Relaxed structures from a DFT study of one HCl molecule in amorphous SiO2 of low density

They can include metastable forms, forms that only their symmetry keeps from distorting, and reference structures, such as a clean host or a free molecule. Many lattices were held, and may come from another functional. Learned potentials proposed many of the starting structures, and made any amorphous part.

A cell of the film with one added HCl (1 Cl, 1 H, 72 O and 36 Si atoms), relaxed in r2SCAN+rVV10:
110
Lattice="12.6219 -0.3229 -0.1743 -0.3247 11.9577 0.0603 -0.176 0.0617 12.094" pbc="T T T"
O 9.44 7.75 -0.005
Si 10.418 6.439 0.158
O 2.927 3.063 0.402
Cl 12.34 3.1 0.597
H 0.974 3.176 0.597
O 9.657 5.136 0.747
Si 8.998 9.176 0.656
O 4.26 0.303 0.773
O 8.843 0.606 1.034
O 4.889 4.713 1.014
O 11.66 6.885 1.074
Si 8.244 4.507 1.15
O 0.003 10.11 1.228
Si 1.376 10.95 1.173
Si 5.984 9.135 1.337
O 7.591 9.042 1.454
Si 3.616 3.898 1.613
O 10.063 9.611 1.775
O 2.69 10.214 1.837
O 8.416 3.058 1.858
O 1.448 0.326 2.038
O 7.614 5.622 2.143
O 5.288 7.868 2.066
O 5.385 10.464 2.069
Si 3.96 11.229 2.108
O 2.545 4.946 2.159
Si 8.938 1.585 2.322
Si 11.557 9.722 2.3
Si 12.327 7.022 2.528
O 1.315 7.189 2.625
O 4.051 2.873 2.78
O 10.448 1.708 2.887
O 11.966 8.447 3.179
Si 2.262 6.056 3.289
O 11.704 11.01 3.252
O 4.06 -0.006 3.467
Si 0.756 0.255 3.515
O 11.69 5.939 3.52
O 8.082 0.963 3.553
O 6.137 4.125 3.588
Si 7.115 5.385 3.646
Si 5.035 7.516 3.635
O 3.661 6.679 3.8
O 0.296 1.697 4.019
Si 5.055 3.06 4.034
Si 11.453 1.997 4.115
O 6.298 6.661 4.193
O 11.735 3.554 4.303
O 5.768 1.675 4.414
O 1.414 5.348 4.485
O 4.978 8.867 4.493
O 8.395 4.987 4.55
O 1.44 11.517 4.639
Si -0.198 5.29 4.738
Si 7.033 0.732 4.755
O 6.26 11.142 4.933
Si 2.984 11.861 4.978
O 4.267 3.576 5.35
O 10.826 1.456 5.53
Si 5.223 10.054 5.548
O 3.282 1.241 5.823
O 3.774 10.736 5.827
Si 8.431 4.585 6.11
O 12.135 5.434 6.076
O 7.534 1.204 6.238
O 9.671 3.635 6.476
O 7.092 3.763 6.505
Si 3.918 2.538 6.552
Si 10.648 2.382 6.848
O 8.456 5.989 6.9
O 5.8 9.46 6.92
Si 6.869 2.327 7.232
O 12.072 3.052 7.258
O 5.265 2.127 7.381
O 2.866 3.252 7.532
Si 12.295 4.651 7.477
O 10.057 1.598 8.134
O 1.169 5.211 8.188
Si 7.784 6.445 8.289
O 7.512 8.042 8.331
Si 6.114 8.875 8.376
O 11.172 5.207 8.475
O 6.351 5.702 8.475
Si 2.537 4.464 8.551
O 3.732 5.544 8.579
O 7.603 2.29 8.678
O 4.943 7.864 8.889
Si 5.017 6.274 9.199
Si 9.088 2.116 9.343
O 6.225 10.097 9.422
O 8.776 5.969 9.453
Si 10.122 5.103 9.684
O 9.664 3.543 9.903
O 2.363 3.84 10.032
O 9.026 1.015 10.53
O 3.201 1.407 10.546
O 4.068 11.076 10.597
O 5.189 6.007 10.797
Si 5.582 10.555 10.824
O 4.855 3.416 10.896
O 10.847 5.906 10.882
Si 3.299 2.944 10.972
Si 3.414 0.064 11.396
O 6.501 11.747 11.445
Si 8.418 0.019 11.66
Si 5.498 4.689 11.688
O 8.743 10.471 11.679
O 1.62 11.377 11.746
O 5.483 9.289 11.845
O 7.073 4.449 11.959

A cell of the film with one added HCl (1 Cl, 1 H, 72 O and 36 Si atoms), relaxed in r2SCAN+rVV10:
110
Lattice="12.6219 -0.3229 -0.1743 -0.3247 11.9577 0.0603 -0.176 0.0617 12.094" pbc="T T T"
O 9.458 7.763 -0.027
Si 10.409 6.44 0.154
O 2.891 3.067 0.408
Si 9.002 9.186 0.638
O 9.622 5.135 0.69
O 4.258 0.297 0.777
O 8.846 0.611 1.028
O 4.83 4.743 1.03
Si 8.217 4.51 1.144
O 11.649 6.857 1.084
O 0.014 10.075 1.25
Si 1.388 10.917 1.183
Si 5.988 9.136 1.324
O 7.597 9.035 1.432
Si 3.559 3.901 1.614
O 10.063 9.631 1.755
O 2.709 10.193 1.842
O 8.42 3.065 1.852
O 1.453 0.291 2.05
O 5.294 7.871 2.056
O 5.401 10.468 2.062
Si 3.969 11.221 2.107
O 2.487 4.933 2.199
O 7.633 5.633 2.154
Si 8.951 1.595 2.314
Si 11.55 9.714 2.306
Si 12.309 7.017 2.542
O 1.296 7.207 2.655
O 4.037 2.882 2.777
O 10.474 1.73 2.857
O 11.909 8.429 3.192
Si 2.25 6.071 3.307
O 11.706 10.994 3.266
O 4.066 -0.02 3.469
Si 0.766 0.23 3.527
O 11.676 5.915 3.516
O 8.113 0.973 3.558
O 6.15 4.122 3.575
Si 5.034 7.524 3.625
Si 7.114 5.391 3.651
O 3.658 6.694 3.79
O 0.301 1.676 4.02
Si 5.057 3.062 4.015
Si 11.464 1.991 4.11
O 6.288 6.663 4.191
O 11.772 3.543 4.3
O 5.779 1.675 4.385
O 1.413 5.388 4.527
O 4.985 8.879 4.479
O 8.39 5.012 4.57
Si 7.045 0.742 4.746
O 1.45 11.499 4.653
Si -0.2 5.295 4.752
O 6.278 11.149 4.93
Si 2.997 11.854 4.982
O 4.284 3.575 5.341
O 10.816 1.462 5.519
Si 5.242 10.057 5.543
O 3.291 1.242 5.812
O 3.797 10.74 5.837
Si 8.428 4.598 6.125
O 12.098 5.438 6.081
O 7.538 1.222 6.229
Si 3.924 2.539 6.542
O 9.668 3.64 6.478
O 7.086 3.778 6.513
Si 10.645 2.387 6.841
O 8.467 5.987 6.939
O 5.828 9.447 6.905
Si 6.868 2.336 7.229
O 12.07 3.053 7.253
O 5.268 2.125 7.375
O 2.867 3.252 7.515
Si 12.304 4.65 7.472
O 10.059 1.602 8.13
O 1.185 5.217 8.15
Si 7.796 6.45 8.328
O 7.519 8.045 8.359
Si 6.116 8.873 8.373
Si 2.542 4.459 8.544
O 11.205 5.208 8.497
O 6.373 5.699 8.531
O 3.754 5.518 8.58
O 7.608 2.301 8.674
O 4.943 7.858 8.871
Si 5.016 6.274 9.216
Si 9.09 2.122 9.338
O 6.21 10.103 9.41
O 8.813 5.995 9.487
Si 10.144 5.104 9.693
O 9.678 3.547 9.904
O 2.32 3.817 10.007
O 9.028 1.026 10.528
O 3.182 1.41 10.559
O 4.061 11.087 10.594
O 5.167 6.038 10.82
Si 5.572 10.564 10.815
O 4.802 3.448 10.899
O 10.901 5.893 10.897
Si 3.25 2.952 10.985
H 0.493 6.659 11.107
Cl 1.71 7.051 11.258
Si 3.403 0.066 11.402
O 6.5 11.754 11.434
Si 8.413 0.027 11.653
Si 5.442 4.709 11.709
O 8.742 10.48 11.662
O 5.481 9.296 11.835
O 1.619 11.357 11.757
O 7.017 4.45 11.982

A cell of the film with one added HCl (1 Cl, 1 H, 72 O and 36 Si atoms), relaxed in r2SCAN+rVV10:
110
Lattice="12.6219 -0.3229 -0.1743 -0.3247 11.9577 0.0603 -0.176 0.0617 12.094" pbc="T T T"
O 9.44 7.757 -0.01
Si 10.407 6.443 0.162
O 2.925 3.052 0.404
O 9.644 5.14 0.743
Si 9.004 9.184 0.656
O 4.273 0.3 0.779
O 8.851 0.611 1.036
O 4.86 4.725 1.025
O 11.647 6.88 1.082
Si 8.231 4.512 1.156
O 0.012 10.112 1.24
Si 1.386 10.95 1.186
Si 5.996 9.136 1.355
O 7.603 9.054 1.459
Si 3.588 3.888 1.612
O 10.076 9.628 1.763
O 2.701 10.211 1.843
O 8.42 3.063 1.86
O 1.457 0.319 2.059
O 5.311 7.865 2.085
O 5.394 10.464 2.087
Si 3.969 11.228 2.114
O 2.519 4.929 2.184
O 7.614 5.632 2.152
Si 8.952 1.595 2.321
Si 11.562 9.727 2.31
Si 12.316 7.026 2.534
O 1.301 7.182 2.618
O 4.049 2.87 2.781
O 10.476 1.729 2.859
O 11.966 8.45 3.185
Si 2.252 6.06 3.294
O 11.71 11.01 3.268
O 4.061 -0.007 3.47
Si 0.767 0.247 3.536
O 11.678 5.941 3.526
O 8.115 0.971 3.565
O 6.182 4.076 3.571
Si 7.109 5.372 3.648
Si 5.032 7.511 3.649
O 3.64 6.703 3.796
O 0.3 1.693 4.035
Si 5.068 3.045 4.02
Si 11.459 2.001 4.114
O 6.247 6.602 4.22
O 11.75 3.558 4.297
O 5.775 1.657 4.406
O 1.408 5.373 4.507
O 4.997 8.859 4.513
O 8.397 5.006 4.562
Si -0.204 5.302 4.749
O 1.45 11.512 4.66
Si 7.051 0.734 4.757
Cl 8.758 8.656 4.776
O 6.283 11.146 4.938
Si 2.999 11.859 4.987
O 4.295 3.575 5.341
O 10.805 1.474 5.52
H 8.793 7.684 5.62
Si 5.251 10.055 5.555
O 3.294 1.245 5.823
O 3.8 10.74 5.831
Si 8.43 4.596 6.117
O 12.111 5.44 6.084
O 7.546 1.225 6.237
Si 3.931 2.544 6.545
O 9.673 3.656 6.495
O 7.093 3.782 6.525
Si 10.643 2.39 6.847
O 8.45 6.02 6.895
O 5.817 9.473 6.936
Si 6.874 2.335 7.238
O 12.072 3.052 7.253
O 5.273 2.131 7.382
O 2.878 3.266 7.517
Si 12.299 4.65 7.478
O 10.057 1.602 8.133
O 1.176 5.212 8.173
Si 7.778 6.447 8.307
O 7.519 8.043 8.348
Si 6.121 8.883 8.39
Si 2.542 4.464 8.55
O 11.184 5.201 8.489
O 6.35 5.704 8.489
O 3.731 5.551 8.591
O 7.609 2.3 8.684
O 4.949 7.869 8.894
Si 5.014 6.28 9.213
Si 9.091 2.114 9.347
O 8.782 5.952 9.449
O 6.235 10.096 9.442
Si 10.131 5.094 9.693
O 9.68 3.534 9.917
O 2.35 3.829 10.02
O 9.028 1.013 10.531
O 3.212 1.407 10.546
O 4.069 11.072 10.607
O 5.187 6.024 10.811
Si 5.581 10.555 10.841
O 4.836 3.437 10.891
O 10.849 5.897 10.894
Si 3.282 2.945 10.98
Si 3.418 0.069 11.404
O 6.5 11.752 11.459
Si 8.417 0.02 11.664
Si 5.475 4.698 11.703
O 8.744 10.475 11.675
O 1.625 11.383 11.759
O 5.485 9.291 11.864
O 7.05 4.453 11.975

A cell of the film with one added HCl (1 Cl, 1 H, 72 O and 36 Si atoms), relaxed in r2SCAN+rVV10:
110
Lattice="12.6219 -0.3229 -0.1743 -0.3247 11.9577 0.0603 -0.176 0.0617 12.094" pbc="T T T"
O 9.449 7.75 0.001
Si 10.414 6.432 0.171
O 2.921 3.045 0.416
Si 9 9.175 0.662
O 4.262 0.298 0.781
O 9.645 5.131 0.753
O 8.848 0.615 1.032
O 4.858 4.72 1.027
O 11.657 6.869 1.091
Si 8.227 4.51 1.161
Si 1.385 10.936 1.186
Si 5.988 9.138 1.343
O 0.01 10.098 1.253
O 7.595 9.036 1.458
Si 3.581 3.893 1.617
O 10.065 9.621 1.776
O 8.404 3.062 1.874
O 2.7 10.207 1.854
O 1.455 0.316 2.044
O 5.286 7.875 2.071
O 5.396 10.47 2.076
Si 3.967 11.228 2.118
O 2.509 4.945 2.169
O 7.613 5.635 2.152
Si 8.939 1.591 2.324
Si 11.552 9.724 2.318
Si 12.32 7.026 2.545
O 1.309 7.2 2.648
O 4.031 2.887 2.8
O 10.463 1.732 2.87
O 11.944 8.445 3.198
Si 2.259 6.06 3.299
O 11.705 11.019 3.261
O 4.062 -0.008 3.478
Si 0.765 0.253 3.519
O 11.688 5.931 3.529
O 8.109 0.956 3.565
O 6.125 4.148 3.591
Si 5.031 7.524 3.639
Si 7.108 5.401 3.654
O 3.664 6.675 3.8
O 0.301 1.702 4.011
Si 5.052 3.072 4.037
Si 11.463 2.005 4.107
O 6.3 6.68 4.204
O 11.746 3.556 4.322
O 5.787 1.692 4.398
O 1.416 5.361 4.507
O 4.961 8.874 4.497
O 8.387 4.998 4.559
O 1.439 11.521 4.652
Si 7.036 0.732 4.753
Si -0.194 5.3 4.758
O 6.228 11.156 4.927
Si 2.987 11.86 4.989
O 4.279 3.578 5.365
O 10.829 1.448 5.527
Si 5.216 10.056 5.556
H 9.881 11.492 5.747
O 3.289 1.244 5.826
Cl 9.42 10.292 5.848
O 3.764 10.732 5.844
Si 8.428 4.589 6.115
O 12.128 5.444 6.092
O 7.542 1.206 6.235
O 9.673 3.632 6.461
O 7.093 3.763 6.515
Si 3.925 2.536 6.561
Si 10.65 2.393 6.848
O 8.465 5.983 6.918
O 5.803 9.457 6.92
Si 6.873 2.322 7.234
O 12.077 3.054 7.25
O 5.273 2.116 7.386
O 2.873 3.247 7.542
Si 12.303 4.654 7.487
O 10.063 1.597 8.128
O 1.179 5.208 8.186
Si 7.789 6.445 8.306
O 7.517 8.04 8.339
Si 6.12 8.876 8.378
O 11.181 5.196 8.491
O 6.36 5.698 8.497
Si 2.545 4.458 8.563
O 3.739 5.538 8.59
O 7.611 2.284 8.678
O 4.95 7.861 8.89
Si 5.021 6.273 9.213
Si 9.092 2.108 9.343
O 6.225 10.097 9.424
O 8.787 5.971 9.469
Si 10.127 5.097 9.696
O 9.673 3.533 9.908
O 2.349 3.835 10.037
O 9.038 1.007 10.529
O 3.192 1.403 10.554
O 4.069 11.079 10.602
O 5.184 6.015 10.813
Si 5.582 10.557 10.826
O 4.834 3.424 10.901
O 10.856 5.881 10.905
Si 3.277 2.94 10.992
Si 3.412 0.063 11.405
O 6.504 11.751 11.445
Si 8.419 0.017 11.661
Si 5.472 4.69 11.705
O 8.742 10.47 11.683
O 1.625 11.358 11.758
O 5.487 9.294 11.851
O 7.049 4.447 11.979

A cell of the film with one added HCl (1 Cl, 1 H, 72 O and 36 Si atoms), relaxed in r2SCAN+rVV10:
110
Lattice="12.6219 -0.3229 -0.1743 -0.3247 11.9577 0.0603 -0.176 0.0617 12.094" pbc="T T T"
O 9.482 7.79 -0.047
Si 10.427 6.467 0.158
Cl 12.272 2.933 0.288
O 2.969 3.048 0.408
Si 9.021 9.21 0.626
O 4.284 0.326 0.75
O 9.643 5.187 0.751
O 8.853 0.636 1.021
O 4.883 4.738 1.029
O 11.674 6.897 1.074
Si 1.397 10.98 1.149
Si 8.234 4.543 1.153
O 0.022 10.139 1.207
Si 6.005 9.16 1.311
O 7.614 9.06 1.417
Si 3.599 3.912 1.609
O 8.419 3.091 1.85
O 10.082 9.639 1.75
O 2.708 10.243 1.818
O 1.463 0.356 2.011
O 5.313 7.894 2.045
O 5.408 10.489 2.046
O 2.522 4.972 2.134
Si 3.982 11.254 2.085
O 7.615 5.654 2.154
Si 8.948 1.62 2.307
Si 11.574 9.76 2.277
Si 12.341 7.061 2.529
O 1.327 7.227 2.619
O 4.034 2.919 2.808
O 10.46 1.744 2.872
O 11.975 8.489 3.166
O 11.716 11.052 3.223
Si 2.273 6.082 3.268
O 4.08 0.017 3.447
Si 0.773 0.292 3.488
O 8.091 0.993 3.536
O 11.705 5.981 3.526
O 6.144 4.158 3.602
Si 5.046 7.547 3.613
Si 7.118 5.419 3.658
O 3.678 6.699 3.768
O 0.31 1.738 3.985
Si 5.056 3.097 4.044
Si 11.469 2.033 4.098
O 6.305 6.702 4.196
O 11.752 3.591 4.285
O 5.775 1.707 4.407
O 1.43 5.386 4.476
O 4.972 8.903 4.463
O 8.398 5.027 4.565
O 1.452 11.553 4.613
Si 7.041 0.762 4.737
Si -0.18 5.325 4.735
O 6.267 11.171 4.916
Si 2.998 11.892 4.956
O 4.287 3.608 5.373
O 10.854 1.49 5.517
Si 5.227 10.081 5.526
O 3.293 1.27 5.804
O 3.781 10.766 5.811
Si 8.442 4.607 6.12
O 12.154 5.462 6.075
O 7.553 1.229 6.218
O 9.689 3.659 6.471
O 7.103 3.785 6.515
Si 3.933 2.551 6.556
Si 10.672 2.411 6.838
O 8.482 5.999 6.928
O 5.803 9.473 6.892
Si 6.883 2.338 7.223
O 12.093 3.083 7.254
O 5.282 2.125 7.374
O 2.884 3.252 7.55
Si 12.331 4.679 7.472
O 10.083 1.623 8.123
O 1.21 5.237 8.168
Si 7.819 6.486 8.31
O 7.528 8.078 8.311
Si 6.123 8.899 8.352
O 11.224 5.242 8.487
O 6.405 5.723 8.539
Si 2.568 4.479 8.555
O 3.779 5.544 8.57
O 7.619 2.291 8.666
O 4.964 7.877 8.87
Si 5.043 6.294 9.214
Si 9.105 2.139 9.325
O 6.232 10.125 9.392
O 8.848 6.068 9.47
Si 10.151 5.135 9.672
O 9.658 3.587 9.862
O 2.368 3.879 10.04
O 9.055 1.053 10.523
O 3.226 1.439 10.519
O 4.084 11.106 10.573
O 5.175 6.055 10.819
Si 5.596 10.586 10.798
O 4.857 3.463 10.882
O 10.899 5.857 10.921
Si 3.303 2.971 10.977
Si 3.432 0.099 11.372
O 6.523 11.776 11.416
Si 8.436 0.054 11.643
Si 5.485 4.725 11.7
O 8.767 10.508 11.655
O 1.64 11.404 11.723
O 5.501 9.319 11.82
H 11.963 4.162 11.858
O 7.065 4.495 11.963

A cell of the film with one added HCl (1 Cl, 1 H, 72 O and 36 Si atoms), relaxed in r2SCAN+rVV10:
110
Lattice="12.6219 -0.3229 -0.1743 -0.3247 11.9577 0.0603 -0.176 0.0617 12.094" pbc="T T T"
O 9.458 7.741 -0.03
Si 10.398 6.412 0.159
O 2.862 3.039 0.443
Si 8.994 9.163 0.63
O 9.596 5.112 0.685
O 4.239 0.266 0.788
O 8.832 0.581 1.032
O 4.808 4.712 1.055
O 11.633 6.823 1.097
Si 8.198 4.481 1.152
Si 1.384 10.863 1.2
Si 5.978 9.118 1.32
O 0.014 10.016 1.28
O 7.587 9.007 1.418
Si 3.528 3.886 1.641
O 10.051 9.622 1.746
O 8.407 3.036 1.858
O 2.711 10.153 1.863
O 1.443 0.244 2.055
O 5.282 7.853 2.051
O 5.402 10.451 2.066
Si 3.964 11.192 2.12
O 2.455 4.937 2.192
O 7.618 5.601 2.167
Si 8.936 1.566 2.319
Si 11.53 9.68 2.32
Si 12.281 6.989 2.559
O 1.272 7.209 2.681
O 3.993 2.882 2.824
O 10.46 1.701 2.863
O 11.848 8.39 3.214
Si 2.232 6.065 3.314
O 11.696 10.959 3.278
O 4.061 -0.049 3.482
Si 0.757 0.194 3.532
O 11.661 5.872 3.522
O 8.094 0.944 3.56
O 6.116 4.116 3.603
Si 5.021 7.51 3.621
Si 7.095 5.373 3.665
O 3.647 6.677 3.788
O 0.291 1.643 4.015
Si 5.031 3.049 4.048
Si 11.456 1.958 4.114
O 6.28 6.658 4.192
O 11.774 3.507 4.311
O 5.766 1.662 4.396
O 1.406 5.37 4.535
O 4.966 8.869 4.469
O 8.367 4.989 4.587
O 1.441 11.469 4.662
Si 7.029 0.721 4.753
Si -0.206 5.262 4.76
O 6.26 11.13 4.946
Si 2.986 11.824 4.994
O 4.274 3.548 5.389
O 10.808 1.43 5.523
Si 5.227 10.029 5.55
O 3.281 1.211 5.825
O 3.783 10.71 5.853
Si 8.412 4.569 6.14
O 12.089 5.408 6.088
O 7.536 1.199 6.233
O 9.656 3.609 6.481
O 7.071 3.749 6.535
Si 3.916 2.496 6.575
Si 10.636 2.357 6.843
O 5.812 9.397 6.902
O 8.455 5.954 6.959
Si 6.862 2.301 7.243
O 12.06 3.023 7.256
O 5.266 2.073 7.395
Si 12.302 4.619 7.476
O 2.862 3.188 7.567
O 10.054 1.572 8.134
O 1.187 5.177 8.144
Si 7.79 6.422 8.35
O 7.505 8.015 8.374
Si 6.098 8.837 8.377
O 11.21 5.181 8.507
Si 2.533 4.418 8.568
O 3.753 5.47 8.59
O 6.373 5.664 8.569
O 7.605 2.265 8.686
O 4.93 7.818 8.882
Si 5.005 6.236 9.235
Si 9.089 2.094 9.343
O 6.183 10.078 9.403
O 8.819 5.977 9.501
Si 10.146 5.077 9.7
O 9.675 3.522 9.905
O 2.294 3.806 10.042
O 9.034 1.003 10.538
O 3.125 1.385 10.589
O 4.049 11.085 10.589
O 5.135 6.002 10.841
Si 5.556 10.55 10.809
O 4.77 3.408 10.929
O 10.904 5.861 10.91
Si 3.213 2.925 11.018
H 0.423 6.7 11.078
Cl 1.643 7.1 11.192
Si 3.38 0.037 11.414
O 6.493 11.735 11.423
Si 8.406 0.002 11.653
Si 5.413 4.673 11.731
O 8.731 10.455 11.652
O 5.458 9.286 11.833
O 1.611 11.295 11.772
O 6.99 4.417 11.997

A cell of the film with one added HCl (1 Cl, 1 H, 72 O and 36 Si atoms), relaxed in r2SCAN+rVV10:
110
Lattice="12.0063 -0.0987 -0.417 -0.0958 12.1549 0.129 -0.4126 0.1279 12.502" pbc="T T T"
O 10.197 1.202 -0.223
O 7.924 2.521 -0.078
Si 7.586 4.079 -0.038
O 1.882 4.346 0.023
Si 10.813 10.119 0.102
O 11.825 11.391 0.119
O 1.625 7.003 0.303
O 11.697 8.776 0.277
O 7.891 12.051 0.283
O 8.919 4.939 0.359
O 0.766 1.864 0.495
Si 0.593 3.473 0.497
Si 1.277 8.53 0.712
O 7.237 9.532 0.696
Si 7.127 7.923 0.771
O 6.461 4.316 1.107
O 9.69 10.316 1.252
Si 8.122 10.769 1.259
O 8.509 7.338 1.408
Si 9.11 5.861 1.69
O 5.866 7.531 1.714
O 0.197 3.993 1.962
O 10.661 5.973 2.106
O 1.803 8.691 2.232
Si 6.725 4.468 2.694
O 7.691 11.124 2.789
O 8.218 5.138 2.853
Si -0.02 5.239 2.951
O 1.246 6.228 3.045
Si 5.298 7.032 3.153
O 3.714 7.227 3.245
O 5.593 5.441 3.299
Si 2.147 7.555 3.339
O 6.712 3.003 3.367
O 8.539 1.094 4
O 11.752 4.424 3.967
Si 8.334 11.617 4.204
H -0.056 2.519 4.34
O 6.037 7.863 4.349
Cl 0.043 1.238 4.447
O 9.691 10.735 4.392
Si 7.513 2.243 4.547
O 8.664 8.245 4.494
O 11.307 8.593 4.68
O 1.807 8.092 4.824
Si 9.864 9.241 5.007
Si 7.359 7.583 5.239
O 8.312 3.379 5.351
Si 11.401 5.006 5.436
O 7.393 5.967 5.392
O 6.439 1.529 5.526
O 9.869 5.457 5.5
O 7.451 11.333 5.559
Si 0.553 7.972 5.839
Si 8.437 4.865 5.936
O 0.293 6.402 6.136
Si 6.512 0.106 6.295
O 4.992 11.502 6.304
O 11.622 3.802 6.458
O 9.77 9.333 6.625
O 7.398 8.208 6.754
O 3.266 9.57 7.116
O 2.56 12.126 7.187
O 0.881 8.631 7.282
Si 3.802 11.079 7.29
O 8.243 4.74 7.542
Si 8.816 8.429 7.555
O 6.922 0.43 7.847
O 1.36 2.212 7.828
O 9.518 6.989 7.829
O 10.797 1.678 7.89
Si -0.07 2.927 8.094
Si 2.228 8.843 8.142
Si 1.852 0.73 8.243
Si 8.768 5.801 8.642
O 2.857 7.441 8.669
Si 11.13 0.371 8.81
O 4.412 11.119 8.789
O 0.427 12.028 8.771
O 9.812 11.482 8.92
O 8.671 9.102 8.987
O -0.001 3.793 9.449
Si 6.955 0.342 9.477
O 2.902 0.891 9.485
O 7.618 6.518 9.499
O 1.965 9.738 9.494
O 9.754 5.018 9.619
O 5.068 6.543 9.793
Si 8.888 10.46 9.788
O 7.38 11.012 9.987
Si 4.034 12.078 10.039
Si 11.209 4.598 10.097
Si 3.604 7.115 10.075
O 5.522 0.694 10.183
O 11.452 0.853 10.318
O 8.02 1.293 10.272
Si 6.45 6.326 10.583
O 0.14 5.989 10.782
O 2.787 6.024 10.931
O 3.682 8.473 10.972
Si 2.682 9.75 10.977
O 6.561 4.788 11.094
O 9.61 10.179 11.192
O 3.521 11.113 11.23
O 11.014 3.815 11.5
Si 1.428 5.916 11.77
O 6.541 7.388 11.803
Si 11.291 0.862 11.92
Si 8.22 1.313 11.902
O 1.6 9.637 12.161

A cell of the film with one added HCl (1 Cl, 1 H, 72 O and 36 Si atoms), relaxed in r2SCAN+rVV10:
110
Lattice="12.0063 -0.0987 -0.417 -0.0958 12.1549 0.129 -0.4126 0.1279 12.502" pbc="T T T"
O 10.192 1.203 -0.235
O 7.923 2.528 -0.086
Si 7.579 4.084 -0.037
O 1.874 4.346 0.018
Si 10.814 10.12 0.103
O 11.822 11.396 0.126
O 1.623 7.006 0.29
O 11.695 8.778 0.287
O 7.887 12.056 0.276
O 8.911 4.949 0.356
O 0.757 1.869 0.496
Si 0.581 3.479 0.494
Si 1.276 8.528 0.713
O 7.228 9.539 0.709
Si 7.12 7.929 0.782
O 6.459 4.314 1.112
O 9.685 10.32 1.246
Si 8.118 10.779 1.256
O 8.5 7.343 1.421
Si 9.109 5.867 1.69
O 5.856 7.531 1.718
O 0.177 3.998 1.953
O 10.66 5.986 2.093
O 1.808 8.683 2.232
Si 6.73 4.465 2.697
O 7.698 11.144 2.787
O 8.224 5.134 2.855
Si -0.031 5.235 2.954
O 1.244 6.22 3.031
Si 5.292 7.028 3.156
O 5.601 5.439 3.306
O 3.709 7.213 3.251
Si 2.141 7.541 3.337
O 6.727 2.996 3.363
O 8.566 1.098 4.023
O 11.728 4.449 3.969
Si 8.34 11.62 4.207
O 6.03 7.87 4.348
O 9.702 10.743 4.39
O 8.658 8.259 4.492
Si 7.513 2.237 4.551
O 11.304 8.589 4.681
O 1.798 8.076 4.823
Si 9.866 9.245 5.004
Si 7.352 7.597 5.235
O 8.277 3.379 5.384
Si 11.399 4.999 5.44
O 7.392 5.981 5.388
O 6.435 1.503 5.505
O 9.863 5.441 5.541
O 7.456 11.322 5.557
Si 0.548 7.964 5.843
Si 8.42 4.872 5.94
O 0.278 6.403 6.159
Si 6.512 0.092 6.292
O 4.997 11.481 6.303
O 11.633 3.8 6.467
O 9.768 9.338 6.622
O 7.39 8.22 6.752
O 3.269 9.561 7.12
O 2.568 12.117 7.185
O 0.879 8.636 7.279
Si 3.808 11.067 7.293
Si 8.81 8.436 7.55
O 8.175 4.758 7.553
O 6.932 0.413 7.841
O 1.374 2.2 7.81
O 9.502 6.988 7.816
O 10.813 1.677 7.888
H 6.386 3.829 7.932
Si -0.048 2.925 8.095
Cl 5.161 3.456 8.092
Si 2.224 8.839 8.144
Si 1.867 0.725 8.245
Si 8.764 5.808 8.646
O 2.85 7.436 8.671
Si 11.142 0.369 8.809
O 4.415 11.113 8.792
O 0.439 12.026 8.772
O 9.822 11.48 8.914
O 8.676 9.102 8.986
Si 6.956 0.34 9.473
O 2.913 0.891 9.486
O 0.035 3.774 9.459
O 7.637 6.519 9.531
O 1.959 9.736 9.494
O 9.776 4.992 9.563
O 5.078 6.573 9.792
Si 8.897 10.462 9.785
O 7.393 11.015 9.989
Si 4.039 12.072 10.044
Si 11.225 4.59 10.082
Si 3.603 7.114 10.074
O 5.531 0.67 10.201
O 11.46 0.849 10.317
O 8.018 1.302 10.261
Si 6.447 6.337 10.595
O 0.144 5.988 10.769
O 2.795 6.015 10.929
O 3.667 8.469 10.978
Si 2.672 9.748 10.978
O 6.548 4.798 11.101
O 9.623 10.178 11.187
O 3.514 11.11 11.232
O 11.007 3.818 11.487
Si 1.43 5.915 11.763
O 6.54 7.399 11.813
Si 11.288 0.863 11.916
Si 8.214 1.318 11.891
O 1.589 9.644 12.163
